Relaxed structures from a DFT study of gaseous W(OH)3; name: trihydroxotungsten

They can include metastable forms and fragments. An ion may have rearranged or come apart. Learned potentials proposed many of the starting structures.

The neutral form of W(OH)3 (3 H, 3 O and 1 W atoms, quartet), relaxed in ωB97X-D3(BJ):
7
pbc="F F F"
W 0.067 0.018 0.062
O -1.188 1.397 0.489
H -0.994 2.052 1.167
O 0.017 -1.644 1.009
H -0.554 -2.367 0.733
O 1.412 0.334 -1.261
H 1.239 0.21 -2.199

The cation of W(OH)3 (3 H, 3 O and 1 W atoms, charge +1, singlet), relaxed in ωB97X-D3(BJ):
7
pbc="F F F"
W 0 0.001 0
O -0.903 1.344 0.738
H -1.393 2.072 1.137
O -0.172 -1.648 0.646
H -0.265 -2.54 0.998
O 1.075 0.303 -1.385
H 1.658 0.468 -2.134

The anion of W(OH)3 (3 H, 3 O and 1 W atoms, charge -1, triplet), relaxed in ωB97X-D3(BJ):
7
pbc="F F F"
W 0.223 0.111 0.212
O -0.955 1.531 0.819
H -1.785 1.467 0.325
O 0.273 -1.579 1.166
H -0.349 -2.187 0.74
O 1.5 0.457 -1.21
H 1.093 0.2 -2.051
